Relaxed structures: amorphous Co45B34Fe21

A learned potential made each cell by melting and quenching, and DFT then relaxed it at 0 K.

A cell of the glass, with its volume free (B34Co44Fe21), relaxed in r2SCAN:
99
Lattice="9.6566 0 0 0 9.6566 0 0 0 9.6566" pbc="T T T"
Fe 9.192 3.211 0.015
Fe 6.414 6.746 0.216
Fe 9.653 0.828 0.392
B 3.2 9.161 0.528
Co 8.772 7.074 0.646
Co 5.977 2.543 1.037
Co 3.566 3.494 0.99
B 4.544 6.327 1.036
Co 7.764 4.792 1.295
Fe 1.203 4.896 1.318
Co 2.744 7.25 1.358
B 7.207 8.25 1.508
Fe 5.118 8.557 1.519
Fe 3.856 1.228 1.662
Fe 1.347 2.407 1.682
Fe 8.081 1.847 1.912
B 3.349 5.406 1.943
Fe 9.121 8.804 2.033
Co 1.804 9.438 1.994
B 0.973 7.377 2.207
Co 5.387 4.828 2.328
B 4.769 2.875 2.735
Fe 6.886 6.849 2.881
B 5.346 1.088 3.043
Co 9.287 3.583 2.977
Co 7.196 0.023 3.072
Co 9.193 6.174 3.144
B 2.356 1.332 3.221
Fe 2.874 3.845 3.231
B 2.509 7.953 3.228
Co 0.139 0.971 3.311
B 7.495 4.817 3.281
Co 1.982 6.035 3.438
Fe 4.419 6.979 3.365
B 5.48 8.832 3.511
Co 6.612 2.977 3.621
Co 3.657 9.468 3.713
B 8.351 8.111 3.855
B 1.386 2.584 3.951
B 8.041 1.719 4.177
B 4.744 3.998 4.201
Co 0.73 8.262 4.16
B 0.941 4.312 4.394
Co 4.075 2.096 4.569
Fe 6.213 5.45 4.83
Co 5.782 0.548 5.028
Co 8.508 4.531 5.037
Co 6.542 7.989 4.99
Co 3.669 5.494 5.139
Co 1.905 0.837 5.185
Fe 8.493 0.006 5.336
Co 9.593 2.34 5.304
Fe 2.851 7.898 5.433
Fe 8.624 6.958 5.511
B 4.939 6.942 5.625
B 3.814 0.34 5.741
Co 2.379 3.552 5.693
Fe 1.19 5.976 5.756
Co 7.113 2.255 5.952
Co 5.106 3.763 6.227
B 0.54 4.052 6.231
B 0.387 0.811 6.475
B 3.046 1.899 6.558
B 7.217 4.452 6.594
Co 0.746 8.525 6.557
B 8.987 5.298 6.861
Co 4.755 8.479 6.854
B 2.813 5.107 6.995
B 8.377 8.401 7.073
Co 4.869 1.533 7.152
Co 6.813 6.938 7.195
Fe 6.727 9.628 7.168
Co 8.725 3.319 7.318
Co 4.485 6.065 7.402
Co 2.754 9.601 7.495
Co 1.232 2.27 7.562
B 6.006 4.962 7.656
Co 2.259 7.011 7.677
Co 8.583 1.065 7.896
Co 3.347 3.413 8.036
Co 9.418 6.894 7.986
Co 1.065 4.742 8.122
B 0.847 0.339 8.18
Fe 6.547 2.87 8.263
B 5.938 8.23 8.537
Co 7.754 5.151 8.578
B 9.107 8.771 8.742
Co 4.075 7.727 9.089
Fe 5.013 0.393 9.199
B 4.611 2.45 9.228
Fe 2.469 1.354 9.405
B 1.834 3.389 9.442
Co 3.068 5.464 9.374
Co 1.344 8.456 9.395
Co 5.349 4.64 9.495
B 1.212 6.457 9.487
B 7.529 1.622 9.589
B 9.426 5.354 9.586
Co 7.376 9.287 9.619

A cell of the glass, with its volume free (B34Co46Fe21), relaxed in r2SCAN:
101
Lattice="9.7384 0 0 0 9.7384 0 0 0 9.7384" pbc="T T T"
Fe 6.987 4.849 0.048
Co 1.662 2.208 0.237
Co 4.065 8.12 0.317
B 3.757 1.942 0.402
Fe 1.046 5.591 0.412
Fe 7.63 0.544 0.455
Fe 1.505 7.92 0.491
B 9.342 2.096 0.782
Co 5.33 3.186 0.903
Fe 0.165 0.059 1.003
Co 2.664 0.197 0.955
Co 5.216 0.568 1.026
Co 2.936 4.037 0.978
Co 7.821 7.823 1.042
B 2.827 6.476 1.067
Co 4.629 5.793 1.468
Co 7.761 3.025 1.699
Fe 8.625 5.387 1.794
B 6.658 6.231 1.872
Co 0.578 3.649 1.98
B 8.676 1.249 2.222
B 6.366 4.534 2.182
B 6.757 1.291 2.337
Fe 0.135 7.453 2.413
Fe 5.635 8.003 2.36
B 3.987 9.419 2.385
Fe 3.596 1.891 2.452
Co 3.105 7.708 2.545
B 1.568 9.047 2.494
Fe 2.039 5.473 2.691
Co 1.147 1.387 2.802
Co 7.655 9.36 3.046
B 2.135 3.329 3.183
Co 3.994 4.163 3.179
B 8.874 3.724 3.269
Fe 5.893 2.853 3.437
Co 5.257 0.386 3.648
Co 7.758 6.975 3.635
Co 5.631 5.765 3.729
B 3.635 6.191 3.891
Co 8.195 1.994 4.011
Co 0.037 5.413 3.968
Fe 0.076 9.349 4.055
Co 2.682 9.597 4.179
Fe 1.787 7.323 4.434
B 6.4 8.393 4.414
Co 0.572 3.057 4.568
Fe 7.487 4.547 4.551
B 9.468 7.287 4.675
Fe 3.024 2.192 4.79
Co 4.407 7.855 4.792
B 1.242 1.181 4.891
B 5.054 1.874 5.13
Fe 2.386 4.71 5.059
Fe 6.806 0.679 5.407
B 6.547 2.793 5.405
Co 4.814 3.915 5.516
B 4.532 5.925 5.493
Co 8.145 8.504 5.63
B 0.418 4.633 5.769
Co 6.365 6.631 5.924
B 2.768 8.571 6.03
Co 4.307 0.25 6.053
Co 9.389 1.007 6.069
B 6.023 8.598 6.137
Co 8.671 6.035 6.202
B 7.729 2.239 6.525
Co 2.897 6.576 6.484
Co 0.694 7.802 6.474
Co 1.912 0.577 6.77
Co 1.853 3.067 6.823
B 3.542 1.933 6.931
Co 6.918 4.16 6.903
Co 9.244 3.357 6.972
Co 5.595 2.075 7.206
B 2.917 4.669 7.251
Co 4.949 5.37 7.517
Co 4.718 7.864 7.541
B 5.724 9.709 7.497
Co 0.931 5.303 7.576
Co 7.683 0.53 7.675
B 7.095 6.016 7.762
Co 7.254 8.034 7.923
B 8.454 4.855 8.02
Co 2.494 8.417 8.088
Fe 9.708 1.527 8.448
B 1.093 7.054 8.396
Co 9.62 8.881 8.41
Co 3.925 0.627 8.527
Co 3.721 3.226 8.514
B 5.698 3.624 8.517
Co 7.467 2.631 8.849
B 1.817 3.974 8.801
B 1.612 0.288 8.933
B 6.023 1.058 8.925
Fe 3.124 6.045 8.886
Fe 8.861 6.607 9.025
B 5.759 9.034 9.201
Co 9.457 3.877 9.438
B 4.78 4.784 9.484
Fe 5.953 6.888 9.489

A cell of the glass, with its volume free (B34Co44Fe21), relaxed in r2SCAN:
99
Lattice="9.6751 0 0 0 9.6751 0 0 0 9.6751" pbc="T T T"
B 4.756 2.904 0.039
Co 8.049 1.038 0.145
Co 0.529 4.257 0.269
B 5.945 5.675 0.439
Co 1.923 6.398 0.528
Fe 0.275 8.327 0.481
B 8.155 3.156 0.614
Co 6.086 9.098 0.78
B 9.57 6.054 0.904
B 4.012 9.079 0.88
Co 3.836 4.562 0.97
Co 7.671 6.872 1.068
Co 4.653 7.116 1.092
Fe 2.248 0.69 1.207
B 3.667 2.425 1.254
Co 6.346 3.778 1.283
Co 5.563 1.665 1.492
B 9.616 2.786 1.487
Co 1.879 2.883 2.044
Co 8.468 4.72 2.105
Co 2.523 8.144 2.099
Fe 8.334 9.126 2.061
B 3.28 6.153 2.199
B 0.456 1.351 2.318
Fe 7.91 1.974 2.423
Fe 1.234 5.018 2.512
B 0.83 9.258 2.498
B 6.425 0.293 2.581
Fe 5.78 5.589 2.61
Co 0.102 7.103 2.631
Co 6.296 7.943 2.862
Co 4.415 9.632 2.897
B 7.771 6.61 3.063
Co 4.079 2.531 3.168
B 2.246 6.61 3.574
Co 2.233 1.02 3.663
Co 3.508 4.784 3.653
B 7.535 0.16 3.875
Fe 0.023 3.111 3.874
Co 6.968 3.771 3.933
Co 4.214 7.228 3.911
Co 9.461 0.518 4.025
B 2.194 3.257 4.003
Co 6.088 1.539 4.154
Fe 8.899 5.524 4.442
Co 1.245 8.254 4.402
B 5.303 4.858 4.519
B 8.08 1.961 4.6
Co 8.345 7.987 4.59
B 4.17 1.16 4.661
Fe 6.538 6.395 4.846
Fe 5.759 8.934 4.942
Co 1.516 5.198 4.98
B 2.649 7.06 5.246
B 1.377 0.414 5.276
Co 4.812 3.177 5.397
Co 3.375 9.129 5.365
B 1.263 3.216 5.566
B 2.921 3.782 5.618
B 7.373 4.652 5.639
B 9.591 9.109 5.807
Fe 7.668 0.355 5.93
Fe 3.952 5.531 6.029
Co 2.639 1.79 6.191
Fe 9.668 1.673 6.267
Co 7.169 2.711 6.306
Fe 0.634 6.916 6.339
B 7.163 8.127 6.444
Fe 9.228 4.243 6.473
Co 5.103 1.039 6.581
Co 5.27 7.357 6.63
Fe 7.972 6.296 6.769
Co 6.048 4.841 7.131
Co 2.94 7.511 7.147
Co 1.452 9.371 7.067
Co 1.8 4.213 7.378
B 3.537 9.526 7.403
B 8.133 1.254 7.711
B 1.334 2.25 7.721
Fe 4.207 3.301 7.651
Co 8.844 8.564 7.788
Fe 6.568 9.588 8.081
B 2.008 6.11 8.166
B 2.519 1.04 8.268
B 1.162 7.71 8.275
Fe 9.099 2.89 8.411
Co 4.132 5.869 8.545
Co 9.586 6.147 8.551
Fe 6.72 7.104 8.585
Co 4.678 8.298 8.643
Fe 6.512 2.459 8.654
Co 0.556 0.792 8.949
B 5.506 4.351 9.104
Co 7.664 4.819 9.147
Co 4.317 0.968 9.157
B 2.44 4.752 9.214
Co 2.49 8.825 9.214
Co 2.473 2.755 9.352
B 7.879 8.623 9.63

A cell of the glass, with its volume free (B34Co46Fe21), relaxed in r2SCAN:
101
Lattice="9.7251 0 0 0 9.7251 0 0 0 9.7251" pbc="T T T"
Co 7.061 4.053 0.234
Fe 7.273 9.061 0.194
B 0.418 1.323 0.344
B 0.535 4.432 0.454
Co 1.373 8.988 0.47
Co 1.44 6.246 0.747
Co 3.409 7.722 0.698
B 4.359 1.58 0.812
B 1.321 2.832 0.895
Co 5.045 5.96 0.934
B 3.153 0.187 0.965
Fe 6.493 1.878 1.148
B 3.281 5.002 1.238
Co 9.084 2.827 1.434
Co 5.003 9.446 1.388
Co 8.89 5.336 1.463
Co 9.105 7.788 1.5
Co 3.244 3.03 1.627
B 6.822 5.502 1.769
Co 6.641 7.599 1.894
Fe 8.847 0.491 2.013
Co 1.588 1.191 2.037
Co 5.395 3.824 2.113
B 1.551 7.735 2.108
B 7.515 3.973 2.272
Fe 1.414 4.318 2.45
B 4.63 7.728 2.503
Co 3.009 6.378 2.742
Co 2.933 9.01 2.8
Co 6.709 0.128 2.872
Co 4.679 1.638 3.148
Co 0.446 6.498 3.204
B 8.241 8.439 3.241
Co 7.51 2.26 3.29
B 2.373 2.492 3.377
Fe 5.355 5.922 3.381
Co 7.849 6.146 3.482
B 4.858 9.291 3.467
Fe 0.564 9.013 3.565
Fe 9.11 4.116 3.706
Co 3.678 4.008 3.947
B 2.106 0.732 3.999
Fe 0.305 1.966 3.965
B 1.803 5.39 4.177
Fe 6.456 7.952 4.251
Co 6.486 4.129 4.354
B 1.474 3.696 4.563
B 3.426 6.01 4.68
Co 4.173 7.812 4.706
Fe 8.106 0.347 4.83
B 6.471 1.975 5.08
B 4.732 2.241 5.213
Fe 1.707 7.379 5.201
Fe 8.767 7.684 5.193
Co 5.434 0.266 5.269
Co 2.64 2.157 5.335
B 7.07 6.145 5.327
Co 8.216 2.871 5.544
Co 0.017 5.379 5.52
Co 0.712 0.373 5.738
Co 5.025 5.546 5.752
Co 3.044 9.494 5.847
B 3.95 3.567 6.043
Co 2.462 4.925 5.99
B 7.311 4.65 6.21
Co 0.639 3.019 6.403
Fe 6.135 7.661 6.534
Co 5.82 3.374 6.662
B 0.165 6.96 6.775
Co 6.998 1.285 6.993
Co 4.234 1.554 7.145
B 8.923 1.729 7.138
Fe 3.663 7.136 7.061
B 2.242 1.326 7.192
B 4.892 9.289 7.171
Co 8.147 6.163 7.254
Co 8.604 8.969 7.273
B 4.173 4.646 7.4
Co 1.392 8.322 7.367
Co 2.668 3.377 7.762
Co 8.04 3.649 7.757
B 6.598 9.235 7.853
Fe 1.023 5.375 7.97
Co 0.621 0.734 8.136
Fe 5.933 5.465 8.154
B 7.29 7.682 8.246
B 6.445 2.635 8.522
Fe 3.196 9.297 8.468
Co 0.438 3.072 8.794
Co 5.503 0.812 8.938
B 2.18 7.264 8.866
Fe 9.519 7.385 8.936
Co 3.376 5.591 8.953
Fe 5.264 7.866 8.971
B 8.833 4.889 9.113
Fe 8.181 1.493 9.161
Co 4.701 3.326 9.268
Fe 2.57 1.659 9.393
B 2.322 4.007 9.692
Co 7.435 6.44 9.711
B 9.254 9.465 9.672
